Relaxed point defects in GaSi3C3N (Pm)

Each is one defect in a periodic cell, named by the atoms that it adds and removes. Nearby atoms may have rearranged, and its site needn't be the most stable one. Unless it was free, the lattice is the bulk crystal's, which may come from another functional.

C in place of one N atom (C61Ga20N19Si60, charge -1), relaxed in r2SCAN:
160
Lattice="0 12.3692 0 -10.1212 6.1846 -5.365 -5.1182 6.1846 10.7283" pbc="T T T"
Ga -10.12 12.368 -5.363
Ga -10.12 15.462 -5.363
Si -5.125 4.646 -2.675
Si -10.19 7.731 -2.672
C -8.308 7.731 -2.667
Si -5.109 7.731 -2.682
Si -10.189 10.823 -2.673
C -8.292 10.821 -2.674
Si -5.126 10.816 -2.674
Si -10.19 13.916 -2.672
C -8.291 13.915 -2.674
Si -5.123 13.915 -2.672
Si -10.189 17.009 -2.673
C -8.292 17.01 -2.674
C -10.839 9.279 -1.869
C -10.836 12.37 -1.867
C -5.765 12.371 -1.865
C -10.836 15.462 -1.867
C -5.765 15.461 -1.865
C -10.839 18.554 -1.868
Si -7.632 6.192 -1.783
C -5.759 6.179 -1.843
Si -7.632 9.27 -1.783
C -5.759 9.284 -1.842
Si -7.639 12.367 -1.781
Si -7.639 15.465 -1.782
C -3.07 3.092 0.035
Ga -0.006 3.095 -0.003
C -8.141 6.183 0.038
Ga -5.075 6.181 0.003
C -3.065 6.184 0.04
Ga -10.146 9.276 -0.003
C -8.141 9.276 0.038
Ga -5.075 9.279 0.003
C -3.065 9.276 0.04
Ga -10.15 12.369 0.004
C -8.141 12.368 0.037
Ga -5.078 12.367 -0.001
C -3.07 12.368 0.035
Ga -0.006 12.365 -0.003
Ga -10.15 15.463 0.004
C -8.141 15.46 0.037
Ga -5.078 15.461 -0.001
Ga -10.146 18.556 -0.002
Si -2.542 4.639 0.935
Si -7.614 7.73 0.935
Si -2.542 7.73 0.938
Si -12.686 10.82 0.935
Si -7.614 10.822 0.938
Si -2.542 10.822 0.936
Si -12.686 13.915 0.941
Si -7.615 13.915 0.94
Si -2.541 13.915 0.933
Si -12.686 17.009 0.935
Si -7.614 17.007 0.938
Si -12.687 20.099 0.933
N -0.732 1.545 1.025
N -5.801 4.634 1.032
N -0.733 4.64 1.028
N -5.801 7.73 1.03
N -0.729 7.73 1.026
N -10.873 10.816 1.018
N -5.802 10.825 1.032
N -0.733 10.82 1.028
N -10.873 13.915 1.024
N -5.802 13.914 1.025
N -10.873 17.015 1.018
N -10.874 20.1 1.023
Si -5.141 4.637 2.694
C -3.243 4.638 2.691
C -8.316 7.73 2.691
Si -5.144 7.731 2.694
C -3.243 7.731 2.695
C -13.387 10.82 2.688
Si -10.216 10.825 2.691
C -8.314 10.822 2.691
Si -5.142 10.825 2.694
C -3.243 10.823 2.691
C -13.387 13.915 2.694
Si -10.219 13.916 2.701
C -8.314 13.915 2.693
Si -5.141 13.916 2.69
C -3.243 13.915 2.688
C -13.386 17.01 2.688
Si -10.216 17.006 2.691
C -8.314 17.008 2.691
C -13.385 20.1 2.688
Si -10.217 20.1 2.692
C -5.787 6.184 3.499
C -10.858 9.276 3.496
C -5.787 9.279 3.499
C -10.857 12.359 3.482
C -5.781 12.371 3.494
C -10.857 15.473 3.483
C -5.781 15.461 3.494
C -10.858 18.556 3.496
Si -2.59 3.092 3.582
Si -2.589 6.184 3.585
Si -7.664 9.277 3.585
Si -2.589 9.278 3.585
Si -12.73 12.365 3.59
Si -7.659 12.368 3.588
Si -2.589 12.37 3.582
Si -12.73 15.466 3.59
Si -7.659 15.463 3.588
Si -12.733 18.554 3.584
Si -7.664 18.554 3.585
Si -12.733 21.646 3.584
Ga -5.098 6.184 5.367
C -3.09 6.184 5.401
Ga -10.172 9.281 5.369
C -8.163 9.274 5.4
Ga -5.098 9.278 5.367
C -3.09 9.276 5.401
C -13.261 12.359 5.394
Ga -10.17 12.399 5.376
C -8.142 12.358 5.392
Ga -5.102 12.372 5.366
C -3.092 12.369 5.397
Ga -10.171 15.431 5.376
C -13.262 15.469 5.393
C -8.142 15.47 5.392
Ga -5.102 15.459 5.366
C -3.092 15.46 5.397
Ga -10.173 18.547 5.369
C -13.236 18.554 5.4
C -8.163 18.554 5.4
C -13.235 21.643 5.4
Si -7.639 7.73 6.299
Si -12.705 10.828 6.294
Si -7.637 10.826 6.295
Si -12.693 13.915 6.294
Si -7.648 13.915 6.3
Si -12.706 17.001 6.294
Si -7.637 17.003 6.295
Si -12.707 20.099 6.297
N -5.824 7.731 6.388
N -10.899 10.8 6.39
N -5.82 10.821 6.389
C -10.87 13.915 6.362
N -5.822 13.915 6.39
N -10.9 17.028 6.39
N -5.82 17.01 6.389
N -10.897 20.099 6.39
Si -5.165 7.731 8.058
C -8.338 10.825 8.053
Si -5.163 10.823 8.056
C -8.313 13.916 8.073
Si -5.164 13.916 8.056
C -8.339 17.006 8.053
Si -5.163 17.009 8.056
C -8.341 20.1 8.054
Si -7.688 9.28 8.943
C -5.815 9.278 8.857
Si -7.681 12.372 8.949
C -5.804 12.368 8.864
Si -7.681 15.46 8.949
C -5.804 15.465 8.864
Si -7.688 18.551 8.943
C -5.815 18.555 8.857
